Relaxed crystal structures

CF (P63mc), relaxed in r2SCAN+rVV10:
{"group": "P6_3mc", "cell": {"a": 2.575, "c": 11.149}, "sites": [["C", "2a", 0, 0, 0], ["F", "2a", 0, 0, 0.8775], ["C", "2b", "1/3", "2/3", 0.0438], ["F", "2b", "1/3", "2/3", 0.1663]]}

Cd(OH)Cl (P63mc), relaxed in r2SCAN+rVV10:
{"group": "P6_3mc", "cell": {"a": 3.674, "c": 10.072}, "sites": [["Cd", "2b", "1/3", "2/3", 0], ["O", "2a", 0, 0, 0.0773], ["H", "2a", 0, 0, 0.1735], ["Cl", "2b", "1/3", "2/3", 0.3309]]}

Cd(OH)F (P63mc), relaxed in r2SCAN+rVV10:
{"group": "P6_3mc", "cell": {"a": 3.532, "c": 8.502}, "sites": [["Cd", "2b", "1/3", "2/3", 0], ["O", "2a", 0, 0, 0.0999], ["H", "2a", 0, 0, 0.2133], ["F", "2b", "1/3", "2/3", 0.3571]]}

Zn(OH)Cl (P63mc), relaxed in r2SCAN+rVV10:
{"group": "P6_3mc", "cell": {"a": 3.342, "c": 10.21}, "sites": [["Zn", "2b", "1/3", "2/3", 0], ["O", "2a", 0, 0, 0.0771], ["H", "2a", 0, 0, 0.1722], ["Cl", "2b", "1/3", "2/3", 0.343]]}

GaO(OH) (P63mc), relaxed in r2SCAN+rVV10:
{"group": "P6_3mc", "cell": {"a": 2.98, "c": 9.15}, "sites": [["Ga", "2b", "1/3", "2/3", 0], ["O", "2a", 0, 0, 0.1229], ["H", "2a", 0, 0, 0.2291], ["O", "2b", "1/3", "2/3", 0.4038]]}

Cd(SH)Cl (P63mc), relaxed in r2SCAN+rVV10:
{"group": "P6_3mc", "cell": {"a": 4.033, "c": 11.419}, "sites": [["Cd", "2b", "1/3", "2/3", 0], ["S", "2a", 0, 0, 0.0976], ["H", "2a", 0, 0, 0.2152], ["Cl", "2b", "1/3", "2/3", 0.3642]]}
